Relaxed structures from a DFT study of Rh(C2H4)2(acac) adsorbed on Rh(211) precovered with 11.2 B per nm²

They can include metastable forms and reference structures, such as a clean host or a free molecule. Learned potentials proposed many of the starting structures, and made any amorphous part.

A slab (B20C9H15O2Rh121), relaxed in rev-vdW-DF2 with the first 60 atoms held:
167
Lattice="13.4753 0 0 -2.6951 13.2031 0 0 0 27.5" pbc="T T F"
Rh 6.738 0 6
Rh -0.27 1.32 6
Rh 6.199 2.641 6
Rh -0.808 3.961 6
Rh 5.66 5.281 6
Rh -1.347 6.601 6
Rh 5.121 7.922 6
Rh -1.887 9.242 6
Rh 4.582 10.562 6
Rh -2.426 11.883 6
Rh 2.156 0.44 6.778
Rh 8.624 1.76 6.778
Rh 1.617 3.081 6.778
Rh 8.085 4.401 6.778
Rh 1.078 5.721 6.778
Rh 7.546 7.042 6.778
Rh 0.539 8.362 6.778
Rh 7.007 9.682 6.778
Rh 0 11.002 6.778
Rh 6.468 12.323 6.778
Rh 11.05 0.88 7.556
Rh 4.043 2.2 7.556
Rh 10.511 3.521 7.556
Rh 3.504 4.841 7.556
Rh 9.972 6.161 7.556
Rh 2.965 7.482 7.556
Rh 9.433 8.802 7.556
Rh 2.426 10.122 7.556
Rh 8.894 11.443 7.556
Rh 1.887 12.763 7.556
Rh 0 0 8.334
Rh 6.468 1.32 8.334
Rh -0.539 2.641 8.334
Rh 5.929 3.961 8.334
Rh -1.078 5.281 8.334
Rh 5.39 6.601 8.334
Rh -1.617 7.922 8.334
Rh 4.851 9.242 8.334
Rh -2.156 10.562 8.334
Rh 4.312 11.883 8.334
Rh 8.894 0.44 9.112
Rh 1.887 1.76 9.112
Rh 8.355 3.081 9.112
Rh 1.347 4.401 9.112
Rh 7.816 5.721 9.112
Rh 0.808 7.042 9.112
Rh 7.277 8.362 9.112
Rh 0.27 9.682 9.112
Rh 6.738 11.002 9.112
Rh -0.269 12.323 9.112
Rh 4.312 0.88 9.89
Rh 10.78 2.2 9.89
Rh 3.773 3.521 9.89
Rh 10.241 4.841 9.89
Rh 3.234 6.161 9.89
Rh 9.702 7.482 9.89
Rh 2.695 8.802 9.89
Rh 9.163 10.122 9.89
Rh 2.156 11.443 9.89
Rh 8.624 12.763 9.89
Rh 13.191 1.315 10.65
Rh 6.165 2.632 10.63
Rh 12.649 3.952 10.634
Rh 5.642 5.286 10.616
Rh 12.11 6.61 10.645
Rh 5.084 7.909 10.643
Rh 4.58 10.554 10.608
Rh 11.567 9.243 10.654
Rh 11.043 11.889 10.656
Rh 4.004 13.186 10.654
Rh 2.133 0.448 11.442
Rh 8.555 1.744 11.408
Rh 1.597 3.077 11.431
Rh 8.032 4.389 11.419
Rh 1.019 5.689 11.386
Rh 7.498 7.032 11.423
Rh 6.962 9.67 11.422
Rh -0.046 11.004 11.408
Rh 6.422 12.303 11.408
Rh 0.491 8.36 11.461
Rh 10.95 0.863 12.236
Rh 4.057 2.172 12.208
Rh 10.406 3.502 12.229
Rh 3.577 4.768 12.213
Rh 9.864 6.142 12.209
Rh 9.336 8.786 12.213
Rh 8.818 11.423 12.235
Rh 2.973 7.492 12.277
Rh 2.468 10.156 12.253
Rh 1.873 12.799 12.265
Rh 6.564 1.316 13.047
Rh 6.061 3.903 13.026
Rh -1.042 5.306 13.05
Rh 4.968 9.265 13.049
Rh 0.075 0.022 13.098
Rh -0.493 2.689 13.091
Rh 5.501 6.556 13.059
Rh -1.579 7.955 13.107
Rh -2.036 10.59 13.142
Rh 4.446 11.895 13.054
B 2.07 5.795 13.166
B 0.807 10.877 13.309
B 8.979 1.78 13.407
B 1.335 8.841 13.375
B 6.817 12.303 13.426
B 8.309 4.401 13.466
B 7.703 7.013 13.475
B 7.238 9.674 13.467
Rh 1.909 1.888 13.761
B 3.855 1.049 13.971
B 10.981 6.369 14.021
B 10.447 9.021 14.027
B 12.141 1.111 14.059
B 11.567 3.787 14.063
Rh 0.671 7.027 14.119
B 9.986 11.632 14.072
Rh -0.219 12.516 14.088
Rh 1.253 4.376 14.331
B 4.648 7.805 14.483
Rh 3.886 3.422 14.614
B 5.211 5.064 14.637
B 4.152 10.458 14.624
B 3.8 13.049 14.632
Rh 9.889 4.766 14.737
Rh 9.329 7.391 14.7
Rh -0.015 9.63 14.672
Rh 8.836 10.045 14.74
Rh 8.373 12.703 14.743
Rh 8.471 0.333 14.821
Rh 10.528 2.162 14.758
Rh 3.427 6.093 14.841
Rh 2.3 11.556 14.764
Rh 7.871 2.91 14.927
Rh 7.228 5.511 14.93
Rh 6.689 8.207 14.867
Rh 2.867 8.825 14.905
Rh 6.205 10.88 14.859
B 5.883 3.362 15.098
Rh 5.301 1.219 15.473
B 1.07 13.128 15.453
O 0.179 6.392 16.058
H 11.391 8.409 16.191
C 0.954 5.268 16.277
H -0.787 4.023 16.605
C 2.358 5.486 16.67
C 3.063 6.721 16.909
O 2.5 7.962 16.894
H 0.761 3.238 17.04
C 0.207 4.188 17.042
H 2.835 4.603 17.108
Rh 0.455 8.18 17.121
C -1.63 8.654 17.156
H 1.868 10.445 17.3
H 5.001 7.507 17.429
H -1.817 9.675 17.505
H 0.099 10.889 17.538
H 4.861 5.737 17.637
C 4.329 6.692 17.735
C 0.904 10.181 17.748
H 11.921 6.586 17.766
H 0.08 4.513 18.093
C -1.361 7.619 18.066
H 4.062 6.851 18.795
C 0.851 9.329 18.86
H -1.342 7.798 19.142
H 1.772 8.928 19.291
H -0.003 9.368 19.54

A slab (B20C9H15O2Rh121), relaxed in rev-vdW-DF2 with the first 60 atoms held:
167
Lattice="13.4753 0 0 -2.6951 13.2031 0 0 0 27.5" pbc="T T F"
Rh 6.738 0 6
Rh -0.27 1.32 6
Rh 6.199 2.641 6
Rh -0.808 3.961 6
Rh 5.66 5.281 6
Rh -1.347 6.601 6
Rh 5.121 7.922 6
Rh -1.887 9.242 6
Rh 4.582 10.562 6
Rh -2.426 11.883 6
Rh 2.156 0.44 6.778
Rh 8.624 1.76 6.778
Rh 1.617 3.081 6.778
Rh 8.085 4.401 6.778
Rh 1.078 5.721 6.778
Rh 7.546 7.042 6.778
Rh 0.539 8.362 6.778
Rh 7.007 9.682 6.778
Rh 0 11.002 6.778
Rh 6.468 12.323 6.778
Rh 11.05 0.88 7.556
Rh 4.043 2.2 7.556
Rh 10.511 3.521 7.556
Rh 3.504 4.841 7.556
Rh 9.972 6.161 7.556
Rh 2.965 7.482 7.556
Rh 9.433 8.802 7.556
Rh 2.426 10.122 7.556
Rh 8.894 11.443 7.556
Rh 1.887 12.763 7.556
Rh 0 0 8.334
Rh 6.468 1.32 8.334
Rh -0.539 2.641 8.334
Rh 5.929 3.961 8.334
Rh -1.078 5.281 8.334
Rh 5.39 6.601 8.334
Rh -1.617 7.922 8.334
Rh 4.851 9.242 8.334
Rh -2.156 10.562 8.334
Rh 4.312 11.883 8.334
Rh 8.894 0.44 9.112
Rh 1.887 1.76 9.112
Rh 8.355 3.081 9.112
Rh 1.347 4.401 9.112
Rh 7.816 5.721 9.112
Rh 0.808 7.042 9.112
Rh 7.277 8.362 9.112
Rh 0.27 9.682 9.112
Rh 6.738 11.002 9.112
Rh -0.269 12.323 9.112
Rh 4.312 0.88 9.89
Rh 10.78 2.2 9.89
Rh 3.773 3.521 9.89
Rh 10.241 4.841 9.89
Rh 3.234 6.161 9.89
Rh 9.702 7.482 9.89
Rh 2.695 8.802 9.89
Rh 9.163 10.122 9.89
Rh 2.156 11.443 9.89
Rh 8.624 12.763 9.89
Rh 13.188 1.311 10.639
Rh 6.161 2.633 10.633
Rh 12.647 3.961 10.638
Rh 5.634 5.284 10.623
Rh 5.096 7.91 10.635
Rh 4.587 10.555 10.605
Rh 4.003 13.19 10.646
Rh 12.109 6.608 10.656
Rh 11.562 9.241 10.665
Rh 11.038 11.88 10.651
Rh 2.138 0.44 11.425
Rh 8.549 1.744 11.402
Rh 1.588 3.071 11.424
Rh 8.03 4.396 11.426
Rh 1.029 5.707 11.399
Rh 7.493 7.028 11.442
Rh 0.482 8.367 11.418
Rh 6.965 9.664 11.426
Rh -0.053 11.003 11.409
Rh 6.422 12.299 11.396
Rh 10.941 0.856 12.246
Rh 4.057 2.159 12.226
Rh 10.399 3.502 12.234
Rh 3.575 4.773 12.201
Rh 9.884 6.146 12.218
Rh 3.003 7.547 12.242
Rh 9.347 8.778 12.222
Rh 2.463 10.146 12.214
Rh 8.81 11.418 12.239
Rh 1.873 12.793 12.27
Rh 6.526 1.325 13.034
Rh 6.039 3.913 13.027
Rh 4.438 11.893 13.026
Rh 0.065 0.001 13.089
Rh -0.528 2.659 13.052
Rh -1.025 5.318 13.096
Rh 5.49 6.569 13.09
Rh 4.977 9.257 13.064
Rh -2.061 10.576 13.139
B 2.144 5.943 13.18
Rh -1.516 7.963 13.156
B 1.219 8.838 13.339
B 0.837 10.839 13.299
B 9.018 1.828 13.39
B 6.859 12.326 13.406
B 8.297 4.414 13.472
B 7.649 7.024 13.498
B 7.226 9.629 13.475
Rh 1.897 1.822 13.719
Rh 1.318 4.299 13.969
B 10.456 8.982 14.049
Rh -0.228 12.479 14.041
B 3.817 1.014 14.054
B 12.144 1.095 14.074
B 11.575 3.784 14.073
B 10.994 6.398 14.052
B 9.976 11.621 14.085
Rh 0.73 7.02 14.198
Rh 3.861 3.436 14.591
B 4.606 7.815 14.579
B 4.166 10.505 14.59
B 3.761 13.08 14.561
Rh 9.89 4.771 14.727
B 5.154 5.086 14.67
Rh 9.299 7.374 14.703
Rh 0.01 9.695 14.732
Rh 8.832 10.024 14.735
Rh 8.459 0.341 14.755
Rh 10.541 2.163 14.773
Rh 3.393 6.17 14.824
Rh 2.834 8.919 14.771
Rh 6.214 10.898 14.837
Rh 2.276 11.598 14.768
Rh 8.38 12.694 14.771
Rh 7.872 2.912 14.907
Rh 6.663 8.208 14.918
Rh 7.193 5.495 14.959
B 5.887 3.445 15.117
Rh 5.364 1.333 15.516
B 0.927 13.078 15.619
H -1.479 9.932 16.131
O 3.288 0.064 16.98
C -0.887 9.863 17.074
H 2.718 2.66 17.157
H 5.516 12.329 17.208
C 4.197 1.109 17.34
Rh 1.019 10.885 17.261
H -0.845 8.855 17.494
O 2.975 11.571 17.537
H -1.374 11.921 17.546
H 1.217 8.186 17.647
H 2.846 9.04 17.604
C 5.532 0.787 17.719
C 3.493 12.714 17.766
C 3.469 2.301 17.878
C 1.798 9.067 17.928
C -0.97 10.98 17.933
H 4.165 3.121 18.101
C 4.956 12.68 18.103
H 6.095 1.609 18.166
H 8.047 0.458 18.39
H 2.941 2.013 18.805
H 5.143 11.942 18.897
H -1.036 10.857 19.015
C 1.439 9.851 19.061
H 0.549 9.587 19.637
H 2.205 10.395 19.619
